Relaxed crystal structures

Ag3SiO4 (P-43n), relaxed in r2SCAN:
{"group": "P-43n", "cell": {"a": 5.941}, "sites": [["Ag", "6d", 0.25, 0, 0.5], ["Si", "2a", 0, 0, 0], ["O", "8e", 0.1597, 0.1597, 0.1597]]}

Ag3SiO4 (R3c), relaxed in r2SCAN:
{"group": "R3c", "cell": {"a": 8.398, "c": 10.291}, "sites": [["Ag", "18b", 0.0363, 0.2682, 0], ["Si", "6a", 0, 0, 0.2346], ["O", "6a", 0, 0, 0.3932], ["O", "18b", 0.2121, 0.0947, 0.1794]]}

Ag3SiO4 (R3c), relaxed in HSE06:
{"group": "R3c", "cell": {"a": 8.474, "c": 10.299}, "sites": [["Ag", "18b", 0.0434, 0.2722, 0], ["Si", "6a", 0, 0, 0.2326], ["O", "6a", 0, 0, 0.3909], ["O", "18b", 0.2094, 0.0847, 0.1779]]}

Ag4SiO5 (I-4), relaxed in r2SCAN:
{"group": "I-4", "cell": {"a": 7.26, "c": 5.292}, "sites": [["Ag", "8g", 0.2062, 0.446, 1.019], ["Si", "2a", 0, 0, 0], ["O", "8g", 0.098, 0.1555, 0.1795], ["O", "2d", 0, 0.5, 0.75]]}

Ag24Si7BO32 (R3), relaxed in r2SCAN:
{"group": "R3", "cell": {"a": 16.698, "c": 10.246}, "sites": [["Ag", "9b", 0.9839, 0.8704, 0.0068], ["Ag", "9b", 0.4767, 0.8594, -0.0005], ["Ag", "9b", 0.9845, 0.3668, -0.001], ["Ag", "9b", 0.4836, 0.3671, 0], ["Ag", "9b", 0.1309, 0.0183, 0.4948], ["Ag", "9b", 0.6323, 0.0152, 0.503], ["Ag", "9b", 0.134, 0.5158, 0.4991], ["Ag", "9b", 0.6324, 0.5113, 0.5019], ["B", "3a", 0, 0, 0.2343], ["Si", "3a", 0, 0, 0.7332], ["Si", "9b", 0.4999, -0.0003, 0.2357], ["Si", "9b", 0.4992, -0.0031, 0.7381], ["O", "3a", 0, 0, 0.3771], ["O", "3a", 0, 0, 0.8922], ["O", "9b", 0.4987, -0.002, 0.3951], ["O", "9b", 0.4991, -0.0036, 0.8974], ["O", "9b", 0.9035, 0.954, 0.1843], ["O", "9b", 0.3932, 0.9519, 0.1802], ["O", "9b", 0.8926, 0.4522, 0.184], ["O", "9b", 0.3939, 0.4528, 0.1773], ["O", "9b", 0.0479, 0.1064, 0.6772], ["O", "9b", 0.5496, 0.1033, 0.6822], ["O", "9b", 0.0534, 0.6092, 0.6831], ["O", "9b", 0.5474, 0.6074, 0.6827]]}

Ag21Cd3Si7BO32 (R3), relaxed in r2SCAN:
{"group": "R3", "cell": {"a": 16.776, "c": 10.258}, "sites": [["Ag", "9b", 0.986, 0.8715, 0.0068], ["Ag", "9b", 0.4836, 0.8635, 0.991], ["Ag", "9b", 0.9852, 0.3661, 1.0022], ["Cd", "9b", 0.4933, 0.3701, -0.0064], ["Ag", "9b", 0.1236, 0.0034, 0.4851], ["Ag", "9b", 0.6301, 0.0137, 0.5033], ["Ag", "9b", 0.132, 0.5109, 0.5031], ["Ag", "9b", 0.6328, 0.5106, 0.5058], ["B", "3a", 0, 0, 0.2331], ["Si", "3a", 0, 0, 0.7356], ["Si", "9b", 0.5023, 0.9997, 0.239], ["Si", "9b", 0.5013, 1.0002, 0.7422], ["O", "3a", 0, 0, 0.3755], ["O", "3a", 0, 0, 0.8945], ["O", "9b", 0.5014, 0.9978, 0.3978], ["O", "9b", 0.5074, 1.0058, 0.9019], ["O", "9b", 0.9042, 0.9532, 0.1827], ["O", "9b", 0.3959, 0.9523, 0.1846], ["O", "9b", 0.8942, 0.457, 0.1838], ["O", "9b", 0.3911, 0.45, 0.1832], ["O", "9b", 0.0573, 0.106, 0.6796], ["O", "9b", 0.5515, 0.1052, 0.6839], ["O", "9b", 0.0522, 0.6078, 0.6875], ["O", "9b", 0.5491, 0.6061, 0.6943]]}

Ag21Cu3Si7BO32 (R3), relaxed in r2SCAN:
{"group": "R3", "cell": {"a": 16.528, "c": 10.182}, "sites": [["Ag", "9b", 0.9855, 0.874, 0.0068], ["Cu", "9b", 0.4972, 0.8647, 0.9856], ["Ag", "9b", 0.988, 0.37, 0.9901], ["Ag", "9b", 0.4987, 0.3777, 0.9778], ["Ag", "9b", 0.1233, -0.0029, 0.4749], ["Ag", "9b", 0.6262, 0.0014, 0.478], ["Ag", "9b", 0.1312, 0.5111, 0.4947], ["Ag", "9b", 0.6318, 0.5063, 0.5041], ["B", "3a", 0, 0, 0.2565], ["Si", "3a", 0, 0, 0.7311], ["Si", "9b", 0.4988, 0.9968, 0.2238], ["Si", "9b", 0.5049, 0.9913, 0.7352], ["O", "3a", 0, 0, 0.4015], ["O", "3a", 0, 0, 0.8911], ["O", "9b", 0.4997, 0.9942, 0.384], ["O", "9b", 0.5045, 0.9758, 0.8949], ["O", "9b", 0.9016, 0.9651, 0.211], ["O", "9b", 0.3892, 0.9455, 0.1738], ["O", "9b", 0.8943, 0.4493, 0.175], ["O", "9b", 0.3933, 0.4552, 0.1547], ["O", "9b", 0.0539, 0.108, 0.6767], ["O", "9b", 0.5649, 0.1028, 0.6928], ["O", "9b", 0.0602, 0.6174, 0.6662], ["O", "9b", 0.547, 0.6023, 0.6826]]}

Ag24BeSi7O32 (R3), relaxed in r2SCAN:
{"group": "R3", "cell": {"a": 16.707, "c": 10.249}, "sites": [["Ag", "9b", 0.9963, 0.8753, 0.0032], ["Ag", "9b", 0.481, 0.8645, 1.004], ["Ag", "9b", 0.9972, 0.3736, 0.9938], ["Ag", "9b", 0.4843, 0.366, 0.0068], ["Ag", "9b", 0.1282, 0.0129, 0.4984], ["Ag", "9b", 0.6328, 0.0156, 0.5074], ["Ag", "9b", 0.1288, 0.5065, 0.4981], ["Ag", "9b", 0.6266, 0.4957, 0.4909], ["Be", "3a", 0, 0, 0.2433], ["Si", "3a", 0, 0, 0.7384], ["Si", "9b", 0.4986, 1.0005, 0.242], ["Si", "9b", 0.4994, 1.0013, 0.7431], ["O", "3a", 0, 0, 0.4043], ["O", "3a", 0, 0, 0.8977], ["O", "9b", 0.4969, 1.0018, 0.4017], ["O", "9b", 0.4995, 1.0017, 0.9028], ["O", "9b", 0.8926, 0.9464, 0.1894], ["O", "9b", 0.3916, 0.9492, 0.1864], ["O", "9b", 0.8923, 0.4497, 0.1886], ["O", "9b", 0.3954, 0.4525, 0.1867], ["O", "9b", 0.049, 0.1067, 0.6833], ["O", "9b", 0.552, 0.108, 0.6879], ["O", "9b", 0.0505, 0.605, 0.6891], ["O", "9b", 0.554, 0.6074, 0.6879]]}

Ag24GaSi7O32 (R3), relaxed in r2SCAN:
{"group": "R3", "cell": {"a": 16.8, "c": 10.303}, "sites": [["Ag", "9b", 0.9919, 0.8688, -0.0036], ["Ag", "9b", 0.4864, 0.8717, 0], ["Ag", "9b", 0.9938, 0.3729, -0.0084], ["Ag", "9b", 0.4848, 0.3656, 0.0033], ["Ag", "9b", 0.1304, 0.0111, 0.5001], ["Ag", "9b", 0.634, 0.0168, 0.4992], ["Ag", "9b", 0.13, 0.5096, 0.4991], ["Ag", "9b", 0.6281, 0.5039, 0.4861], ["Ga", "3a", 0, 0, 0.2398], ["Si", "3a", 0, 0, 0.7396], ["Si", "9b", 0.4985, -0.0001, 0.2379], ["Si", "9b", 0.5012, 0.0052, 0.7359], ["O", "3a", 0, 0, 0.4196], ["O", "3a", 0, 0, 0.8983], ["O", "9b", 0.497, 0.0009, 0.3966], ["O", "9b", 0.5013, 0.0059, 0.8948], ["O", "9b", 0.8801, 0.9412, 0.1783], ["O", "9b", 0.3924, 0.9494, 0.1819], ["O", "9b", 0.894, 0.4504, 0.1833], ["O", "9b", 0.3949, 0.4523, 0.1849], ["O", "9b", 0.0478, 0.1063, 0.6852], ["O", "9b", 0.5521, 0.1119, 0.6817], ["O", "9b", 0.045, 0.6021, 0.6815], ["O", "9b", 0.5549, 0.6051, 0.6805]]}

Ag21Hg3Si7BO32 (R3), relaxed in r2SCAN:
{"group": "R3", "cell": {"a": 16.875, "c": 10.229}, "sites": [["Ag", "9b", 0.9792, 0.8672, 0.0068], ["Hg", "9b", 0.4713, 0.8555, -0.0008], ["Ag", "9b", 0.9806, 0.3643, -0.0035], ["Ag", "9b", 0.4811, 0.3655, -0.0033], ["Ag", "9b", 0.1357, 0.0235, 0.4988], ["Ag", "9b", 0.635, 0.0193, 0.4984], ["Ag", "9b", 0.137, 0.5197, 0.4972], ["Ag", "9b", 0.6319, 0.5192, 0.4964], ["B", "3a", 0, 0, 0.2414], ["Si", "3a", 0, 0, 0.732], ["Si", "9b", 0.4984, -0.0011, 0.2292], ["Si", "9b", 0.4985, -0.0027, 0.7317], ["O", "3a", 0, 0, 0.3831], ["O", "3a", 0, 0, 0.8913], ["O", "9b", 0.4989, -0.0076, 0.3878], ["O", "9b", 0.4995, -0.0013, 0.8909], ["O", "9b", 0.9043, 0.9591, 0.1883], ["O", "9b", 0.3932, 0.9548, 0.1744], ["O", "9b", 0.8944, 0.4553, 0.1815], ["O", "9b", 0.3965, 0.4587, 0.164], ["O", "9b", 0.046, 0.1052, 0.6753], ["O", "9b", 0.5437, 0.1025, 0.6764], ["O", "9b", 0.0485, 0.6067, 0.6765], ["O", "9b", 0.5443, 0.607, 0.6765]]}

Ag3SiO4 (C2/c), relaxed in r2SCAN:
{"group": "C2/c", "cell": {"a": 10.223, "b": 4.774, "c": 9.696, "beta": 114.76}, "sites": [["Ag", "4a", 0, 0, 0], ["Ag", "8f", 0.2353, 0.445, 0.0954], ["Si", "4e", 0, 0.5297, 0.25], ["O", "8f", 0.1137, 0.7281, 0.2135], ["O", "8f", 0.0901, 0.3355, 0.3982]]}

Ag3SiO4 (P4/nmm), relaxed in r2SCAN:
{"group": "P4/nmm", "origin": 2, "cell": {"a": 7.054, "c": 4.345}, "sites": [["Ag", "2c", 0.25, 0.25, 0.4372], ["Ag", "4d", 0, 0, 0], ["Si", "2b", 0.75, 0.25, 0.5], ["O", "8i", 0.25, 0.5546, 0.7041]]}
